Relaxed structures from a DFT study of an O vacancy near the interface of SiO2 on 4H-SiC(1-100)

They can include metastable forms and reference structures, such as a clean host or a free molecule. Learned potentials proposed many of the starting structures, and made any amorphous part.

A periodic cell (C80H4O68Si112, charge -2), relaxed in HSE06:
264
Lattice="12.3112 0 0 0 10.0772 0 -0.1149 0.7693 25.09" pbc="T T T"
Si 7.622 5.146 0.211
Si 4.529 5.288 0.218
C 7.718 7.063 0.231
C 1.479 7.174 0.243
C 4.579 7.187 0.227
H 3.033 10.007 0.184
Si 10.722 5.151 0.323
Si 1.481 5.288 0.318
C 10.694 7.046 0.281
Si 6.087 2.684 1.15
Si 3.023 2.786 1.122
C 6.071 4.57 1.092
Si 3.039 7.758 1.145
Si 6.139 7.758 1.091
Si 12.25 7.755 1.135
Si 9.183 2.702 1.248
Si 12.286 2.651 1.162
C 9.155 4.546 1.164
C 12.281 4.541 1.164
C 3.025 4.673 1.212
Si 9.192 7.75 1.187
C 3.032 9.628 1.214
C 6.16 9.646 1.184
C 9.181 9.65 1.198
C 12.225 9.635 1.205
Si 1.488 0.193 2.043
Si 4.586 0.198 2.027
C 1.521 2.089 2.036
C 4.541 2.097 2.02
Si 7.657 0.186 2.098
Si 10.715 0.182 2.1
C 7.628 2.083 2.081
C 10.741 2.078 2.089
Si 6.107 5.213 2.893
Si 9.182 5.213 2.927
Si 12.271 5.201 2.937
C 3.039 7.137 2.94
C 6.14 7.112 2.89
C 12.265 7.101 2.918
Si 3.037 5.25 2.961
C 9.205 7.108 2.951
Si 1.508 2.707 3.814
Si 4.564 2.708 3.801
Si 7.649 2.705 3.834
Si 10.741 2.703 3.841
C 1.499 4.596 3.847
C 4.579 4.598 3.822
C 7.645 4.593 3.818
C 10.727 4.59 3.828
Si 1.496 7.745 3.815
Si 4.594 7.749 3.794
Si 7.662 7.733 3.817
Si 10.742 7.731 3.83
C 1.493 9.634 3.825
C 4.589 9.639 3.813
C 7.665 9.622 3.858
C 10.733 9.62 3.86
Si 3.042 0.182 4.696
Si 6.12 0.186 4.708
Si 9.202 0.181 4.734
Si 12.277 0.184 4.721
C 3.037 2.079 4.704
C 6.108 2.08 4.696
C 9.198 2.078 4.723
C 12.28 2.081 4.716
Si 1.5 5.226 5.616
Si 4.587 5.226 5.59
Si 7.661 5.226 5.592
Si 10.739 5.225 5.6
C 1.504 7.12 5.605
C 4.595 7.123 5.582
C 7.671 7.117 5.596
C 10.748 7.115 5.608
Si 3.041 2.705 6.471
Si 6.123 2.704 6.459
Si 9.21 2.706 6.492
Si 12.278 2.706 6.485
C 3.05 4.596 6.498
C 6.121 4.592 6.471
C 9.206 4.595 6.488
C 12.268 4.595 6.504
Si -0.031 7.742 6.501
Si 3.055 7.74 6.48
Si 6.134 7.745 6.472
Si 9.211 7.743 6.489
C -0.028 9.63 6.495
C 3.046 9.63 6.476
C 6.131 9.633 6.479
C 9.216 9.632 6.504
C 4.587 2.079 7.327
Si 4.589 10.26 7.349
C 1.498 2.079 7.359
C 7.663 2.081 7.352
C 10.752 2.088 7.394
Si 1.51 10.261 7.37
Si 7.672 10.264 7.364
Si 10.756 10.266 7.391
Si 6.127 5.225 8.237
C 6.15 7.117 8.239
Si 3.057 5.223 8.284
Si 9.214 5.228 8.267
Si 12.267 5.225 8.284
C -0.03 7.118 8.284
C 3.066 7.117 8.267
C 9.219 7.122 8.264
Si 1.495 2.697 9.129
Si 4.598 2.706 9.08
Si 7.668 2.71 9.12
C 1.495 4.587 9.15
C 7.66 4.597 9.101
Si 4.629 7.733 9.138
Si 7.681 7.749 9.143
C 1.515 9.629 9.144
C 4.603 9.617 9.111
C 7.687 9.636 9.13
Si 10.761 2.713 9.183
C 4.615 4.596 9.168
C 10.733 4.605 9.212
Si 1.521 7.742 9.152
Si 10.741 7.748 9.179
C 10.771 9.638 9.165
C 3.062 2.049 9.914
C 6.114 2.075 9.956
C 9.204 2.082 10.009
Si 3.071 10.228 10.004
Si 6.136 10.267 9.982
Si 9.227 10.276 10.024
C -0.005 2.095 10.102
Si -0.001 10.267 10.077
Si 1.492 5.231 10.921
Si 7.655 5.235 10.853
C 1.531 7.123 10.925
C 4.681 7.115 10.92
C 7.691 7.135 10.919
Si 4.66 5.221 10.986
Si 10.73 5.255 11.023
C 10.726 7.15 10.978
Si 3.053 2.701 11.619
Si 6.077 2.684 11.716
C 3.046 4.589 11.737
C 6.153 9.68 11.739
Si 9.225 2.686 11.784
C 9.13 4.566 11.784
Si 3.124 7.699 11.763
Si -0.016 7.755 11.809
Si 6.192 7.807 11.824
Si 9.188 7.824 11.847
C 3.096 9.571 11.778
C 9.239 9.697 11.796
Si 0.001 2.748 11.924
C -0.033 4.643 11.923
C 6.219 4.556 11.873
C 0.022 9.621 11.861
C 4.529 2.095 12.6
C 7.62 2.123 12.612
Si 4.612 10.282 12.643
Si 7.671 10.337 12.63
C 1.632 2.056 12.653
C 10.749 2.075 12.698
Si 1.605 10.226 12.704
Si 10.791 10.276 12.746
O 8.712 4.928 13.14
O 3.298 6.925 13.205
O 12.231 7.078 13.295
Si 3 5.34 13.446
O 6.411 7.504 13.446
O 8.984 7.564 13.461
Si 7.181 4.437 13.561
Si 0.08 5.486 13.634
H 10.683 2.444 13.731
O 2.139 2.551 13.922
O 7.334 2.813 13.859
H 4.667 9.815 14.04
O 7.635 9.739 14.135
Si 3.776 2.789 14.152
O 1.577 5.261 14.177
O 1.853 9.758 14.228
O 4.022 4.417 14.306
Si 7.691 8.116 14.311
O 10.887 9.715 14.252
O 11.4 5.011 14.794
O 6.725 5.065 14.94
O 4.212 2.119 15.52
O 2.96 7.777 15.713
Si 1.904 9.018 15.684
Si 11.331 9.388 15.794
O 7.735 7.89 15.891
O 0.385 8.502 15.885
Si 11.283 4.698 16.406
O 11.641 0.676 16.517
Si 6.19 5.156 16.482
O 5.187 6.425 16.478
O 10.151 8.558 16.47
O 10.764 3.193 16.598
O 2.413 10.056 16.818
Si 4.101 7.54 16.866
Si 4.186 2.834 16.991
O 5.462 3.817 17.015
O 10.133 5.66 16.996
O 0.412 4.929 17.141
Si 8.671 8.516 17.124
O 4.759 9.021 17.129
O 2.887 3.756 17.193
O 0.709 2.387 17.449
O 7.49 5.27 17.393
Si 11.341 1.942 17.532
O 8.231 10.01 17.579
Si 1.379 3.777 17.816
Si 3.717 10.099 17.811
O 4.256 1.544 17.972
Si 8.889 5.761 18.029
O 3.317 7.099 18.201
O 8.691 7.362 18.274
Si 9.239 1.022 18.418
O 11.464 2.265 19.185
O 8.427 2.224 19.332
O 9.194 4.812 19.306
O 3.345 9.505 19.265
O 1.623 4.134 19.392
O 9.787 9.955 19.494
Si 3.129 7.911 19.605
O 1.581 7.77 20.028
Si 8.861 3.511 20.26
O 11.381 8.099 20.598
O 4.096 7.306 20.703
Si 11.436 2.201 20.768
Si 10.524 9.475 20.814
Si 1.221 4.306 20.939
Si 0.431 7.332 21.042
Si 5.754 7.715 21.011
O 0.388 5.705 21.097
O 10.098 3.004 21.189
O 11.463 0.655 21.284
O 0.356 3.026 21.422
O 7.898 4.123 21.428
O 6.373 6.168 21.422
O 2.545 4.239 21.927
O 9.391 9.149 21.932
Si 7.616 5.545 22.171
O 8.923 6.569 22.238
O 0.717 7.856 22.544
O 5.429 8.1 22.662
Si 9.15 7.982 22.997
O 2.934 9.032 23.195
Si 2.787 4.532 23.488
Si 1.411 8.779 23.634
Si 4.482 8.865 23.63
O 0.734 10.273 23.71
O 5 10.433 23.747
O 7.394 5.324 23.8
O 4.124 5.418 23.819
O 7.644 0.933 23.891
O 10.481 0.864 23.938
O 1.48 5.407 23.925
H 10.624 5.467 24.01
O 10.495 8.088 23.956
O 7.876 8.316 23.982
Si 11.973 1.033 24.575
Si 6.163 1.095 24.563
Si 9.06 1.218 24.623
O 2.868 3.274 24.573
O -0.097 2.647 24.787
O 5.929 2.702 24.778
O 9.093 2.834 24.846

A periodic cell (C80H4O68Si112, charge -2), relaxed in HSE06:
264
Lattice="12.3112 0 0 0 10.0772 0 -0.1149 0.7693 25.09" pbc="T T T"
Si 7.619 5.146 0.243
Si 4.519 5.284 0.208
C 1.468 7.177 0.226
C 4.582 7.184 0.194
H 3.032 10.014 0.181
Si 10.712 5.148 0.335
Si 1.469 5.292 0.32
C 10.681 7.041 0.294
C 7.708 7.062 0.257
Si 3.015 2.787 1.127
C 6.058 4.569 1.101
Si 3.038 7.758 1.122
Si 6.127 7.758 1.093
Si 12.244 7.756 1.129
Si 6.079 2.685 1.153
Si 12.281 2.651 1.164
C 9.152 4.544 1.185
C 12.275 4.54 1.17
C 3.017 4.675 1.21
Si 9.186 7.751 1.199
C 3.029 9.628 1.209
C 6.154 9.646 1.184
C 12.221 9.637 1.201
C 9.178 9.651 1.2
Si 9.178 2.701 1.254
Si 1.485 0.192 2.04
Si 4.581 0.199 2.027
C 1.515 2.088 2.04
C 4.534 2.098 2.023
Si 7.652 0.186 2.098
Si 10.712 0.183 2.1
C 7.622 2.083 2.085
C 10.738 2.078 2.093
Si 6.098 5.215 2.897
Si 9.18 5.214 2.939
Si 12.268 5.203 2.94
C 3.037 7.14 2.927
C 6.131 7.113 2.893
C 12.263 7.104 2.916
Si 3.033 5.254 2.958
C 9.202 7.11 2.962
Si 1.504 2.709 3.816
Si 4.56 2.71 3.803
Si 7.644 2.708 3.836
Si 10.739 2.705 3.843
C 1.497 4.599 3.848
C 4.572 4.6 3.826
C 7.639 4.596 3.823
C 10.727 4.592 3.836
Si 1.496 7.747 3.809
Si 7.656 7.736 3.819
Si 10.742 7.733 3.832
Si 4.588 7.751 3.792
C 1.491 9.636 3.825
C 4.585 9.641 3.815
C 7.662 9.624 3.86
C 10.732 9.622 3.862
Si 3.039 0.185 4.697
Si 6.117 0.188 4.709
Si 9.2 0.183 4.735
Si 12.276 0.186 4.722
C 3.034 2.082 4.707
C 6.104 2.082 4.699
C 9.196 2.081 4.725
C 12.278 2.083 4.72
Si 1.501 5.229 5.616
Si 4.584 5.23 5.591
Si 7.659 5.229 5.594
Si 10.74 5.228 5.603
C 1.506 7.124 5.602
C 4.593 7.126 5.583
C 7.67 7.121 5.599
C 10.75 7.119 5.611
Si 3.04 2.709 6.472
Si 6.122 2.708 6.46
Si 9.209 2.709 6.493
Si 12.278 2.71 6.487
C 3.049 4.6 6.501
C 6.119 4.596 6.473
C 9.207 4.599 6.49
C 12.27 4.599 6.506
Si -0.028 7.746 6.5
Si 3.055 7.745 6.48
Si 6.133 7.749 6.472
Si 9.212 7.747 6.489
C -0.027 9.634 6.498
C 3.046 9.634 6.479
C 6.131 9.636 6.482
C 9.217 9.636 6.506
C 4.587 2.082 7.33
C 1.498 2.083 7.363
C 7.663 2.085 7.354
C 10.753 2.092 7.397
Si 1.511 10.266 7.374
Si 4.589 10.264 7.351
Si 7.674 10.268 7.367
Si 10.757 10.271 7.394
Si 6.129 5.23 8.236
C 6.153 7.122 8.24
Si 3.06 5.228 8.284
Si 9.217 5.234 8.266
Si 12.271 5.231 8.285
C -0.026 7.124 8.285
C 3.069 7.122 8.268
C 9.223 7.127 8.265
Si 1.498 2.703 9.131
Si 4.6 2.711 9.082
Si 7.67 2.715 9.12
C 7.664 4.602 9.099
Si 4.633 7.738 9.138
Si 7.686 7.755 9.143
C 4.606 9.622 9.115
C 7.692 9.641 9.136
Si 10.764 2.719 9.184
C 1.499 4.593 9.151
C 4.617 4.6 9.168
C 10.738 4.611 9.212
Si 1.525 7.748 9.152
Si 10.746 7.754 9.179
C 1.517 9.635 9.15
C 10.775 9.644 9.171
C 3.063 2.054 9.918
C 6.117 2.08 9.957
C 9.206 2.088 10.009
Si 3.074 10.233 10.008
Si 6.14 10.272 9.985
Si 9.233 10.283 10.033
C -0.001 2.102 10.107
Si 0.001 10.275 10.084
Si 7.662 5.243 10.848
Si 1.501 5.24 10.919
C 1.538 7.131 10.927
C 4.687 7.12 10.92
C 7.7 7.142 10.918
Si 4.667 5.226 10.982
Si 10.736 5.263 11.019
C 10.735 7.158 10.979
Si 3.058 2.705 11.622
Si 6.084 2.688 11.715
C 3.053 4.594 11.737
C 6.16 9.686 11.743
Si 9.227 2.695 11.781
C 9.137 4.574 11.779
Si 3.134 7.705 11.765
Si -0.009 7.767 11.806
Si 6.201 7.813 11.822
Si 9.198 7.832 11.848
C 3.102 9.576 11.785
C 9.251 9.707 11.812
Si 0.01 2.758 11.925
C 6.226 4.561 11.864
C -0.025 4.654 11.921
C 0.024 9.632 11.876
C 4.536 2.1 12.6
C 7.626 2.129 12.617
Si 4.62 10.286 12.646
Si 7.677 10.339 12.645
C 1.639 2.059 12.666
C 10.753 2.096 12.695
Si 1.613 10.226 12.716
Si 10.801 10.301 12.768
O 8.721 4.937 13.133
O 3.309 6.932 13.209
O 12.248 7.098 13.297
Si 3.017 5.345 13.443
O 6.424 7.502 13.437
Si 7.185 4.45 13.548
O 9.004 7.57 13.462
Si 0.1 5.506 13.618
H 10.682 2.471 13.725
O 2.149 2.548 13.938
O 7.339 2.829 13.858
H 4.673 9.822 14.045
O 7.643 9.729 14.144
Si 3.791 2.791 14.154
O 1.591 5.266 14.171
O 1.857 9.742 14.24
O 4.032 4.418 14.306
Si 7.702 8.103 14.316
O 10.935 9.839 14.314
O 11.428 5.053 14.799
O 6.715 5.099 14.907
O 4.229 2.115 15.518
O 2.946 7.748 15.742
Si 1.911 9.005 15.699
O 7.741 7.833 15.882
O 0.37 8.549 15.926
Si 11.311 9.424 15.851
Si 11.398 4.725 16.399
O 11.044 3.154 16.544
Si 6.242 5.149 16.469
O 5.182 6.376 16.523
O 10.094 8.629 16.468
O 11.615 0.668 16.7
O 2.421 10.053 16.825
Si 4.099 7.505 16.897
Si 4.301 2.822 16.987
O 5.609 3.75 16.982
O 0.556 4.959 17.085
O 10.233 5.584 17.069
O 4.749 8.989 17.142
O 3.091 3.88 17.191
Si 8.612 8.524 17.15
O 7.573 5.274 17.32
Si 11.795 2.045 17.46
O 1.044 2.456 17.578
O 8.004 9.909 17.636
Si 1.613 3.95 17.825
Si 3.728 10.078 17.83
O 4.262 1.533 17.969
Si 8.932 5.745 18.043
O 3.295 7.068 18.221
O 8.748 7.337 18.264
O 11.276 2.074 18.96
O 8.235 2.28 19.345
O 9.156 4.822 19.337
O 3.324 9.474 19.274
Si 7.892 10.561 19.318
O 1.772 4.345 19.377
O 9.539 9.954 19.546
Si 3.055 7.882 19.619
O 1.477 7.78 19.96
Si 8.777 3.489 20.244
Si 11.367 2.128 20.569
O 11.28 8.069 20.575
O 3.925 7.232 20.778
Si 10.407 9.454 20.769
Si 1.205 4.334 20.892
Si 0.352 7.342 21.012
Si 5.641 7.554 20.953
O 0.346 2.979 21.076
O 10.096 2.966 21.059
O 0.34 5.704 21.094
O 11.437 10.689 21.141
O 7.923 4.119 21.492
O 6.241 6.059 21.55
O 2.459 4.185 21.951
O 9.373 9.171 21.995
Si 7.573 5.521 22.214
O 8.837 6.597 22.23
O 0.684 7.88 22.503
O 5.421 8.19 22.549
Si 9.107 7.984 23.017
O 2.92 9.032 23.182
Si 2.752 4.52 23.494
Si 1.393 8.78 23.607
Si 4.48 8.875 23.583
O 0.719 10.277 23.695
O 7.411 5.303 23.848
O 4.094 5.405 23.813
O 4.983 10.443 23.753
O 7.637 0.937 23.896
O 10.476 0.868 23.932
O 1.454 5.408 23.929
H 10.606 5.465 24.022
O 10.46 8.063 23.969
O 7.837 8.317 24.008
Si 11.966 1.035 24.57
Si 6.154 1.098 24.561
Si 9.055 1.219 24.621
O 2.844 3.267 24.581
O -0.102 2.65 24.785
O 5.918 2.704 24.782
O 9.093 2.834 24.853
